Relaxed point defects in ThCoTcSi2 (I-4m2)

Each is one defect in a periodic cell, named by the atoms that it adds and removes. Nearby atoms may have rearranged, and its site needn't be the most stable one. Unless it was free, the lattice is the bulk crystal's, which may come from another functional.

One Th vacancy (Co12Si24Tc12Th11), relaxed in r2SCAN:
59
Lattice="6.2039 6.2039 4.8727 4.136 -4.136 9.7455 0 0 -19.4909" pbc="T T T"
Si 0.002 0 -15.901
Th 2.09 2.054 -14.608
Si 0 0 -13.307
Si 4.163 4.129 -13.318
Co 2.062 -0.009 -12.171
Tc 4.13 2.059 -12.179
Co 6.202 4.137 -12.134
Si 6.205 2.068 -11.053
Th 4.141 0.003 -9.765
Th 0 0 -9.745
Si 2.1 -2.065 -8.455
Si 2.073 2.065 -8.437
Si 6.205 2.062 -8.44
Co 8.276 2.065 -7.354
Co 4.139 -2.072 -7.264
Tc 2.07 -0.005 -7.306
Tc 6.212 -0.008 -7.309
Co 4.137 2.067 -7.309
Tc 6.209 4.134 -7.312
Si 0 0 -6.184
Si 4.142 -0.001 -6.178
Si 8.269 0.027 -6.161
Si 4.138 4.131 -6.181
Si 8.269 4.103 -6.163
Th 6.201 2.063 -4.854
Si 4.136 -0.001 -3.565
Co 2.067 0.002 -2.484
Tc 8.337 2.07 -2.475
Tc 4.132 -2.069 -2.436
Co 6.211 -0.005 -2.438
Tc 4.145 2.074 -2.439
Co 6.213 4.142 -2.447
Si 6.2 -2.065 -1.3
Si 2.071 -2.036 -1.286
Si 2.075 2.041 -1.3
Si 6.246 2.069 -1.342
Th 4.153 0.015 0.018
Th 8.254 0.018 0.009
Th 4.15 4.114 -0.011
Th 8.249 4.112 -0.002
Si 6.207 2.116 1.344
Si 6.204 6.202 1.282
Co 4.129 -2.072 2.427
Tc 2.003 -0.001 2.393
Tc 6.195 0.009 2.436
Co 4.124 2.079 2.436
Co 8.276 2.075 2.446
Tc 6.205 4.201 2.479
Si 4.088 -0.003 3.528
Th 6.186 -2.051 4.864
Th 2.092 -2.045 4.874
Th 6.189 2.05 4.855
Si 4.135 -0.042 6.214
Si 8.269 0.004 6.172
Si 8.24 4.133 6.158
Tc 4.134 -2.133 7.348
Co 6.209 -0.007 7.311
Tc 8.273 2.072 7.309
Si 6.177 -2.065 11.034

One Tc vacancy (Co12Si24Tc11Th12), relaxed in r2SCAN:
59
Lattice="6.2039 6.2039 4.8727 4.136 -4.136 9.7455 0 0 -19.4909" pbc="T T T"
Si 4.146 4.13 -15.914
Th 2.062 -2.062 -14.607
Si 4.149 4.141 -13.292
Co 2.077 -0.009 -12.182
Co 6.21 4.141 -12.176
Tc 4.091 2.071 -12.14
Si 6.208 2.07 -11.062
Th 4.13 0.006 -9.757
Th 4.137 4.134 -9.745
Si 6.202 2.064 -8.429
Tc 6.201 4.18 -7.351
Co 4.138 -2.066 -7.347
Tc 2.062 -0.006 -7.311
Tc 6.202 -0.004 -7.285
Co 4.131 2.062 -7.315
Co 8.269 2.065 -7.303
Si 4.147 -4.104 -6.17
Si 4.126 -0.028 -6.179
Si 4.131 4.123 -6.199
Si 8.261 4.129 -6.181
Th 2.085 -2.071 -4.852
Th 2.072 2.059 -4.864
Th 6.191 2.057 -4.867
Th 6.188 -2.062 -4.849
Si 4.142 4.126 -3.577
Si 8.258 4.132 -3.582
Si 4.137 -3.977 -3.44
Si 4.137 -0.164 -3.433
Tc 4.135 2.02 -2.478
Co 2.057 0.011 -2.436
Co 6.217 0.015 -2.429
Tc 8.283 2.081 -2.413
Co 6.196 4.131 -2.442
Si 2.231 -2.069 -1.44
Si 6.045 -2.069 -1.433
Si 6.196 2.086 -1.306
Si 6.198 6.19 -1.298
Th 4.13 -4.12 -0.023
Th 0.009 -0.004 -0.008
Th 4.139 -0.017 -0.02
Th 4.138 4.134 0
Si 2.096 -2.058 1.306
Si 6.172 -2.08 1.297
Si 2.082 2.074 1.298
Si 6.186 2.076 1.306
Tc 2.074 0.006 2.438
Tc 6.191 -0.011 2.413
Co 4.14 2.076 2.442
Co 8.257 2.055 2.429
Co 4.134 -2.07 2.475
Tc 6.252 4.137 2.478
Si 4.14 0.014 3.582
Th 6.215 2.081 4.867
Si 4.143 0.011 6.181
Tc 4.134 -2.066 7.309
Co 6.207 0.003 7.303
Tc 8.276 2.07 7.285
Si 6.211 -2.058 8.435
Si 10.33 2.061 11.056

One Co vacancy (Co11Si24Tc12Th12), relaxed in r2SCAN:
59
Lattice="6.2039 6.2039 4.8727 4.136 -4.136 9.7455 0 0 -19.4909" pbc="T T T"
Th 2.09 2.065 -14.596
Co 2.061 -0.006 -12.181
Tc 4.139 2.075 -12.186
Co 6.205 4.129 -12.188
Si 2.07 2.065 -11.057
Si 6.207 2.065 -11.049
Si 6.21 6.113 -11.007
Th 4.133 0.021 -9.763
Th 4.127 4.112 -9.722
Si 6.202 2.052 -8.443
Si 6.204 6.198 -8.449
Tc 2.074 -0.006 -7.309
Tc 6.192 -0.023 -7.308
Co 4.131 2.068 -7.317
Co 8.262 2.058 -7.302
Tc 6.202 4.128 -7.314
Si 8.264 -0.005 -6.168
Si 8.263 4.134 -6.166
Si 4.131 0.079 -6.145
Th 6.185 2.087 -4.873
Si 0.003 -0.002 -3.561
Si 4.138 0.009 -3.58
Si 8.277 0.008 -3.578
Si 8.193 4.141 -3.601
Tc 4.139 -2.065 -2.452
Co 2.074 0.006 -2.437
Co 6.214 0.01 -2.443
Tc 4.144 2.07 -2.432
Tc 8.295 2.08 -2.437
Co 6.204 4.141 -2.429
Si 2.07 -2.063 -1.314
Si 2.074 2.068 -1.297
Si 6.22 2.07 -1.303
Th 4.16 -0.011 -0.031
Th 4.16 4.145 -0.023
Th 8.251 4.139 0.017
Si 2.068 -2.061 1.295
Si 6.196 -2.072 1.296
Si 2.158 2.062 1.262
Si 6.207 2.065 1.304
Co 4.133 -2.065 2.436
Tc 2.058 0.01 2.436
Tc 6.191 -0.006 2.436
Co 4.143 2.067 2.442
Co 8.274 2.069 2.431
Tc 6.197 4.133 2.44
Si 4.14 -4.128 3.577
Si 4.129 0 3.578
Si 8.265 0.001 3.562
Th 10.314 2.077 4.846
Th 6.195 -2.043 4.899
Th 6.211 2.061 4.873
Th 6.207 6.182 4.85
Si 4.131 -0.002 6.186
Si 8.271 0.007 6.184
Tc 4.133 -2.071 7.325
Co 6.203 -0.002 7.314
Tc 8.278 2.08 7.31
Th 8.283 4.112 9.776

One Si vacancy (Co12Si23Tc12Th12), relaxed in r2SCAN:
59
Lattice="6.2039 6.2039 4.8727 4.136 -4.136 9.7455 0 0 -19.4909" pbc="T T T"
Tc 1.517 0.001 -16.923
Si 4.139 4.138 -15.922
Si 4.159 4.152 -13.293
Co 6.211 4.032 -12.259
Tc 4.121 2.06 -12.182
Co 2.06 0.005 -12.148
Si 6.213 2.031 -11.079
Th 4.125 -0.014 -9.74
Th 4.157 4.144 -9.734
Th 8.233 4.15 -9.746
Si 6.209 2.051 -8.465
Co 4.129 -1.968 -7.368
Tc 2.041 0.018 -7.321
Tc 6.207 0.011 -7.305
Co 4.125 2.081 -7.33
Co 8.273 2.061 -7.315
Tc 6.195 4.12 -7.327
Si 4.128 0.049 -6.188
Si 4.126 4.117 -6.177
Si 8.268 4.128 -6.187
Th 2.105 -2.079 -4.874
Th 6.186 -2.069 -4.876
Th 6.203 6.201 -4.876
Th 6.279 2.072 -4.829
Si 4.145 0.03 -3.587
Si 4.158 4.107 -3.569
Si 4.136 -4.13 -3.504
Si 8.292 4.107 -3.531
Tc 4.147 -2.041 -2.453
Co 2.079 0.008 -2.447
Co 6.252 0.015 -2.448
Tc 4.212 2.057 -2.391
Co 6.26 4.118 -2.424
Tc 8.826 2.054 -2.296
Si 6.37 2.055 -1.36
Si 2.072 -2.06 -1.31
Si 6.2 -2.047 -1.28
Si 2.079 2.067 -1.328
Th 4.08 0.017 0.04
Th 4.147 4.105 -0.016
Si 2.05 -2.042 1.321
Si 6.186 -2.039 1.304
Si 6.232 2.05 1.29
Si 6.202 6.2 1.287
Co 4.078 -2.05 2.439
Co 4.095 2.06 2.419
Tc 6.206 4.122 2.417
Tc 6.14 0.01 2.475
Co 8.267 2.063 2.465
Si 3.969 0.006 3.496
Th 6.193 -2.046 4.868
Th 6.19 2.056 4.873
Si 4.094 0.005 6.16
Tc 4.133 -2.063 7.29
Co 6.209 -0.017 7.281
Tc 8.298 2.053 7.285
Si 10.336 2.071 8.468
Th 4.139 -4.131 9.655
Si 6.176 -2.086 11.079
